Relaxed crystal structures

In2O3 (R-3), relaxed in r2SCAN:
{"group": "R-3", "cell": {"a": 9.15, "c": 10.88}, "sites": [["In", "18f", 0.0412, 0.2663, 0.2088], ["In", "3a", 0, 0, 0], ["In", "3b", 0, 0, 0.5], ["O", "18f", 0.0228, 0.2158, 0.4011], ["O", "18f", 0.0257, 0.1886, 0.8715]]}
